Relaxed surfaces of Be2Si5N8 (P21/m)

Miller indices refer to the conventional cell with roughly a = 10.2 Å, b = 5.8 Å, c = 4.7 Å, beta = 90.7°. A slab's termination, or an adsorbate's site, needn't be the most stable one. Unless it was free, the lattice is the bulk crystal's, which may come from another functional.

A (100) slab (8 Be, 32 N and 20 Si atoms), relaxed in r2SCAN:
60
Lattice="4.739 0 0 0 5.7987 0 0 0 32.1047" pbc="T T F"
N 3.387 4.349 6.871
N 3.35 1.45 6.978
Be 1.742 1.45 7.121
Be 1.771 4.349 7.126
Si 3.973 2.908 7.618
Si 3.973 5.79 7.618
N 1.026 0.021 7.679
N 1.026 2.878 7.679
N 3.362 3.01 9.297
N 3.362 5.688 9.297
Si 1.644 0.005 9.372
Si 1.644 2.894 9.372
N 0.963 4.349 10.024
N 1.202 1.45 10.22
Si 3.976 4.349 10.198
Si 0.748 1.45 11.883
N 3.528 4.349 11.864
N 3.769 1.45 12.053
Si 3.106 2.905 12.731
Si 3.106 5.793 12.731
N 1.379 0.113 12.793
N 1.379 2.786 12.793
Si 0.736 0.002 14.417
Si 0.736 2.897 14.417
N 3.716 2.924 14.38
N 3.716 5.774 14.38
N 1.299 1.45 15.222
Be 3.099 1.45 15.198
N 1.335 4.349 15.161
Be 3.126 4.349 15.189
Be 1.5 1.45 16.916
N 3.291 1.45 16.943
Be 1.528 4.349 16.907
N 3.327 4.349 16.882
N 0.91 0.025 17.724
N 0.91 2.874 17.724
Si 3.89 2.902 17.688
Si 3.89 5.796 17.688
N 3.247 3.013 19.312
N 3.247 5.685 19.312
Si 1.52 0.006 19.373
Si 1.52 2.894 19.373
N 0.857 4.349 20.052
N 1.098 1.45 20.24
Si 3.878 4.349 20.221
Si 0.65 1.45 21.907
N 3.424 4.349 21.885
N 3.663 1.45 22.08
Si 2.982 2.905 22.733
Si 2.982 5.793 22.733
N 1.264 0.111 22.808
N 1.264 2.788 22.808
N 3.6 2.921 24.426
N 3.6 5.777 24.426
Si 0.653 0.009 24.486
Si 0.653 2.891 24.486
Be 2.856 1.45 24.979
Be 2.885 4.349 24.984
N 1.276 4.349 25.126
N 1.239 1.45 25.233
